Relaxed point defects in CoMgHfO4 (P4122)

Each is one defect in a periodic cell, named by the atoms that it adds and removes. Nearby atoms may have rearranged, and its site needn't be the most stable one. Unless it was free, the lattice is the bulk crystal's, which may come from another functional.

One O vacancy (Co16Hf16Mg16O63), relaxed in r2SCAN+U:
111
Lattice="-6.1537 6.1537 -8.6453 -6.1537 6.1537 8.6453 6.1537 6.1537 8.6453" pbc="T T T"
Co -4.612 7.703 -5.41
Hf -3.079 4.753 -4.321
O -4.607 6.081 -4.245
Co -7.706 7.709 -3.243
O -3.232 4.595 -2.248
Mg -4.742 6.145 -2.154
Hf -4.733 9.223 -2.167
O -6.072 7.705 -2.09
O -3.22 7.701 -2.075
Co -1.564 4.597 -1.077
Co -7.696 10.749 -1.094
Co -1.554 10.748 -1.067
O -4.623 6.211 -0.062
O -4.59 9.075 -0.091
Mg -0.005 1.417 0.002
Hf -3.094 7.523 0.013
Mg -6.155 7.574 -0.009
Mg -0.009 7.569 -0.001
O -1.559 2.919 0.077
O -1.546 6.222 0.084
O -7.713 9.082 0.082
O -1.568 9.069 0.084
Co -4.596 10.749 1.076
Co -10.756 10.755 1.087
O -0.081 1.554 2.081
O -6.226 7.706 2.076
O -2.926 7.709 2.083
O -0.075 7.702 2.082
Hf -1.421 3.087 2.153
O -0.068 4.601 2.236
Mg -1.416 6.15 2.163
Hf -7.554 9.234 2.16
Hf -1.407 9.231 2.155
O -2.927 10.748 2.245
O -9.077 10.752 2.243
O -6.225 10.76 2.239
O -0.077 10.76 2.24
Mg -7.571 12.297 2.154
Mg -1.419 12.312 2.161
O -2.939 4.588 2.251
Co -4.601 7.701 3.241
Co 1.553 7.716 3.237
Co -4.6 13.879 3.238
O -1.557 3.228 4.238
O -1.542 6.077 4.242
O -7.712 9.385 4.237
O -1.563 9.384 4.237
O -7.703 12.24 4.236
O -1.549 12.235 4.242
Mg 0.006 4.731 4.316
Hf -3.076 4.753 4.312
Mg -6.153 10.897 4.32
Hf -3.078 10.909 4.322
Mg -0.002 10.888 4.321
O 1.59 3.226 4.393
O -4.609 6.081 4.413
O 1.566 6.074 4.384
O -4.597 9.384 4.406
O 1.562 9.384 4.403
O -4.605 12.241 4.399
Co -7.704 7.708 5.399
Co -1.553 7.708 5.396
Co -7.698 13.862 5.402
O -3.225 4.596 6.403
O 0.091 4.599 6.393
O 2.947 4.589 6.378
O -3.23 10.749 6.401
O -6.084 10.763 6.404
O 0.07 10.756 6.399
Mg -4.736 6.155 6.487
Mg 1.426 6.152 6.472
O 0.076 7.694 6.55
Hf -4.758 9.236 6.482
Hf 1.4 9.231 6.492
Mg -4.738 12.311 6.482
Hf -4.743 15.389 6.496
O -6.08 7.702 6.564
O -3.231 7.712 6.563
O 2.928 7.71 6.559
O -6.078 13.861 6.565
O -3.229 13.87 6.571
Co -1.548 10.755 7.57
O -4.608 6.227 8.567
O 1.551 6.215 8.553
Hf -3.078 7.547 8.629
Mg 0.005 7.559 8.629
Hf 3.07 7.559 8.643
O -4.589 9.077 8.562
O 1.549 9.064 8.556
O -4.607 12.381 8.567
Hf -3.082 13.713 8.648
O -4.597 15.233 8.571
O -1.547 6.222 8.72
O 4.602 6.226 8.725
O -1.559 9.067 8.717
O -1.553 12.392 8.713
Co -4.594 10.752 9.722
Co 1.332 10.731 9.833
O -2.916 7.724 10.717
O -0.073 7.696 10.717
O 3.226 7.71 10.72
O -2.919 13.864 10.725
Hf -1.401 9.201 10.783
Mg -1.407 12.314 10.786
O -2.872 10.745 10.866
O -1.507 9.394 12.843
O -1.521 12.23 12.866
Hf -3.063 10.908 12.953
Mg 0.01 10.888 13.006
O 1.56 9.384 13.067
O 0.075 10.76 15.062
